Relaxed point defects in Ba2SiO4 (Pnma)

Each is one defect in a periodic cell, named by the atoms that it adds and removes. Nearby atoms may have rearranged, and its site needn't be the most stable one. Unless it was free, the lattice is the bulk crystal's, which may come from another functional.

N in place of one O atom (Ba16NO31Si8, charge -1), loosely relaxed in r2SCAN:
56
Lattice="7.5213 -5.8022 0 7.5213 5.8022 0 0 0 10.2575" pbc="T T T"
O 8.982 -1.412 0.738
O 8.982 4.317 0.739
Si 5.491 1.451 0.812
Si 12.993 1.45 0.818
Ba 8.711 1.445 0.889
O 3.865 1.454 0.877
O 11.364 1.452 0.873
Ba 8.722 -4.352 0.97
O 6.064 -3.007 1.536
O 6.084 0.108 1.532
O 13.584 0.108 1.543
O 6.085 2.797 1.525
Ba 11.343 -1.457 1.986
Ba 3.828 -1.443 1.989
Ba 7.597 -1.447 3.153
Ba 7.595 4.35 3.152
O 9.783 -3.024 3.463
O 2.259 0.127 3.458
O 9.845 0.116 3.566
O 9.843 2.788 3.575
O 7.581 -4.351 4.193
Si 9.235 -4.35 4.306
Ba 4.899 1.447 4.311
Si 9.253 1.449 4.31
Ba 12.48 1.449 4.269
O 7.623 1.452 4.257
O 12.721 -1.47 4.426
O 5.199 -1.426 4.428
O 9.839 1.447 5.845
N 2.377 1.445 5.853
Si 5.812 -1.454 5.961
O 7.438 -1.466 5.979
Ba 10.092 -1.529 5.981
Ba 2.578 -1.37 5.989
Si 5.813 4.358 5.959
O 7.44 4.365 5.98
O 5.217 -2.799 6.67
O 5.254 -0.131 6.734
O 12.738 -0.105 6.675
O 5.254 3.032 6.726
Ba 7.493 -4.349 7.085
Ba 7.462 1.447 7.101
Ba 11.208 1.452 8.245
Ba 3.681 1.448 8.262
O 8.961 -0.102 8.717
O 8.958 3.002 8.724
O 8.942 -2.781 8.759
O 1.417 -0.122 8.755
O 3.659 -1.458 9.389
Ba 6.329 -1.453 9.365
O 11.182 -1.443 9.386
Ba 6.327 4.361 9.365
O 6.041 -4.355 9.533
Si 2.031 -1.463 9.451
Si 9.553 -1.437 9.45
O 6.078 1.449 9.531

N in place of one O atom (Ba16NO31Si8, charge +1, atomic moments summing to 1.4 μB), relaxed in r2SCAN:
56
Lattice="7.5213 -5.8022 0 7.5213 5.8022 0 0 0 10.2575" pbc="T T T"
O 8.969 -1.433 0.707
O 8.97 4.341 0.708
Ba 8.73 -4.352 0.822
Si 5.471 1.451 0.82
Ba 8.726 1.452 0.836
O 3.845 1.451 0.854
O 11.4 1.451 0.922
Si 13.03 1.451 0.859
O 6.114 -3.015 1.581
O 6.058 0.118 1.558
O 13.635 0.118 1.587
O 6.058 2.787 1.552
Ba 3.834 -1.471 1.969
Ba 11.355 -1.43 1.969
Ba 7.57 -1.367 3.111
Ba 7.569 4.269 3.111
O 2.267 0.102 3.546
O 9.788 -2.998 3.553
O 9.816 0.118 3.588
O 9.817 2.789 3.596
N 7.594 -4.355 4.28
Si 9.372 -4.351 4.311
Ba 5.034 1.452 4.252
O 7.592 1.452 4.268
Si 9.216 1.452 4.315
Ba 12.307 1.451 4.273
O 12.701 -1.461 4.403
O 5.18 -1.433 4.403
O 2.35 1.449 5.847
O 7.429 -1.613 5.921
Si 5.797 -1.496 5.93
O 9.809 1.447 5.852
Si 5.796 4.4 5.929
O 7.429 4.519 5.922
Ba 2.553 -1.475 6.053
Ba 10.075 -1.424 6.053
O 5.159 -2.816 6.652
O 5.292 -0.141 6.696
O 12.679 -0.086 6.657
O 5.292 3.042 6.691
Ba 7.46 1.452 7.138
Ba 7.424 -4.351 7.192
Ba 3.726 1.452 8.273
Ba 11.215 1.452 8.309
O 8.983 -2.798 8.706
O 1.463 -0.103 8.701
O 8.966 -0.126 8.679
O 8.966 3.027 8.684
O 3.671 -1.46 9.382
Si 9.564 -1.451 9.43
Si 2.043 -1.447 9.43
Ba 6.319 -1.438 9.386
O 11.192 -1.441 9.382
Ba 6.32 4.34 9.387
O 6.086 1.448 9.549
O 6.082 -4.355 9.567

N in place of one O atom (Ba16NO31Si8, charge +3), loosely relaxed in r2SCAN:
56
Lattice="7.5213 -5.8022 0 7.5213 5.8022 0 0 0 10.2575" pbc="T T T"
O 8.933 -1.467 0.635
Ba 8.654 -4.28 0.697
Si 5.44 1.482 0.842
Ba 8.694 1.465 0.841
Si 13.007 1.485 0.812
O 8.998 4.428 0.778
O 3.811 1.454 0.94
O 11.377 1.498 0.86
O 6.067 -2.971 1.527
O 6.05 0.143 1.548
O 13.585 0.142 1.535
O 6.044 2.81 1.582
Ba 11.339 -1.394 1.917
Ba 3.864 -1.474 1.984
Ba 7.578 -1.333 3.056
Ba 7.57 4.345 3.136
O 9.855 0.212 3.503
O 9.824 -2.936 3.569
O 9.851 2.884 3.663
O 7.573 -4.469 4.009
Si 9.082 -4.143 4.238
Ba 12.417 1.447 4.207
Ba 5.091 1.512 4.178
O 7.628 1.488 4.228
Si 9.248 1.503 4.299
O 5.231 -1.404 4.375
O 12.727 -1.413 4.389
O 2.539 0.237 4.372
N 2.383 1.001 5.627
O 9.809 1.395 5.849
O 7.458 -1.687 5.869
Si 5.831 -1.52 5.899
Si 5.757 4.345 5.939
O 7.385 4.315 6.039
Ba 10.074 -1.308 6.079
Ba 2.58 -1.71 6.284
O 5.175 -2.846 6.607
O 5.123 2.984 6.604
O 5.351 -0.185 6.717
O 12.698 -0.131 6.692
Ba 7.367 -4.391 7.145
Ba 7.426 1.5 7.122
Ba 3.731 1.406 8.303
Ba 11.222 1.405 8.336
O 9.036 -2.802 8.596
O 8.94 -0.134 8.616
O 1.433 -0.118 8.706
O 8.953 3.019 8.787
Ba 6.318 -1.412 9.343
O 3.655 -1.431 9.365
Si 9.553 -1.45 9.37
O 11.181 -1.391 9.359
Ba 6.307 4.35 9.397
O 6.095 -4.321 9.531
Si 2.03 -1.429 9.49
O 6.029 1.491 9.559

N in place of one O atom (Ba16NO31Si8, atomic moments summing to 0.7 μB), loosely relaxed in r2SCAN:
56
Lattice="7.5213 -5.8022 0 7.5213 5.8022 0 0 0 10.2575" pbc="T T T"
O 8.987 -1.435 0.726
O 8.974 4.309 0.701
Si 5.488 1.443 0.816
Si 13.026 1.439 0.823
Ba 8.727 -4.366 0.889
Ba 8.723 1.439 0.865
O 3.861 1.455 0.879
O 11.397 1.455 0.896
O 6.124 -3.026 1.53
O 6.085 0.106 1.541
O 6.091 2.785 1.528
O 13.618 0.101 1.551
Ba 3.867 -1.504 1.941
Ba 11.36 -1.441 1.986
Ba 7.571 4.31 3.126
Ba 7.596 -1.428 3.151
N 2.286 0.187 3.44
O 9.849 -2.985 3.602
O 9.847 0.13 3.583
O 9.843 2.813 3.598
O 7.62 1.462 4.246
Si 9.193 -4.285 4.346
Ba 4.951 1.453 4.269
Si 9.248 1.465 4.311
Ba 12.465 1.456 4.265
O 7.569 -4.25 4.352
O 5.226 -1.467 4.405
O 12.74 -1.449 4.401
O 2.285 1.473 5.874
O 9.826 1.46 5.855
Si 5.804 4.362 5.941
Si 5.792 -1.435 5.952
O 7.418 -1.392 6.038
Ba 10.085 -1.424 6.036
O 7.434 4.373 5.988
Ba 2.57 -1.459 6.052
O 5.207 -2.771 6.693
O 5.159 -0.096 6.65
O 12.718 -0.106 6.667
O 5.214 3.025 6.675
Ba 7.439 -4.35 7.139
Ba 7.436 1.443 7.104
Ba 3.691 1.463 8.286
Ba 11.22 1.452 8.285
O 8.967 -2.772 8.707
O 1.455 -0.12 8.704
O 8.978 -0.103 8.713
O 8.975 3.008 8.674
Si 2.042 -1.465 9.422
O 3.671 -1.468 9.367
Ba 6.34 -1.454 9.383
Si 9.568 -1.444 9.444
O 11.196 -1.45 9.382
Ba 6.335 4.344 9.37
O 6.065 -4.375 9.532
O 6.071 1.438 9.531

N in place of one O atom (Ba16NO31Si8, charge +2, atomic moments summing to 0.7 μB), loosely relaxed in r2SCAN:
56
Lattice="7.5213 -5.8022 0 7.5213 5.8022 0 0 0 10.2575" pbc="T T T"
O 8.942 -1.464 0.635
Ba 8.644 -4.282 0.686
Si 5.444 1.481 0.842
Ba 8.701 1.462 0.836
Si 13.011 1.476 0.809
O 9.015 4.421 0.786
O 3.812 1.473 0.929
O 11.382 1.507 0.877
O 6.1 -2.99 1.521
O 6.041 0.136 1.543
O 13.599 0.117 1.493
O 6.055 2.798 1.597
Ba 11.353 -1.389 1.919
Ba 3.891 -1.506 1.974
Ba 7.566 -1.325 3.056
Ba 7.569 4.341 3.136
O 9.865 0.188 3.52
O 9.819 -2.933 3.566
O 9.843 2.877 3.675
O 7.559 -4.486 3.962
Si 9.053 -4.133 4.205
Ba 12.419 1.434 4.215
Ba 5.101 1.498 4.173
O 7.63 1.461 4.231
Si 9.251 1.484 4.296
O 5.22 -1.404 4.38
O 12.746 -1.414 4.37
O 2.516 0.262 4.38
N 2.342 1.013 5.622
O 7.473 -1.774 5.83
Si 5.848 -1.54 5.894
O 9.803 1.401 5.854
Si 5.761 4.339 5.928
O 7.392 4.319 6.038
Ba 10.071 -1.307 6.064
Ba 2.603 -1.717 6.27
O 5.167 -2.861 6.601
O 5.106 2.98 6.581
O 5.414 -0.207 6.739
O 12.691 -0.132 6.674
Ba 7.362 -4.405 7.145
Ba 7.425 1.526 7.134
Ba 3.744 1.395 8.292
Ba 11.21 1.397 8.34
O 9.034 -2.816 8.607
O 8.931 -0.143 8.611
O 1.422 -0.114 8.719
O 8.97 3.018 8.793
Ba 6.305 -1.404 9.333
O 11.184 -1.39 9.347
Si 9.556 -1.455 9.366
O 3.663 -1.408 9.369
Ba 6.311 4.35 9.399
O 6.076 -4.321 9.516
Si 2.039 -1.422 9.492
O 6.033 1.507 9.559
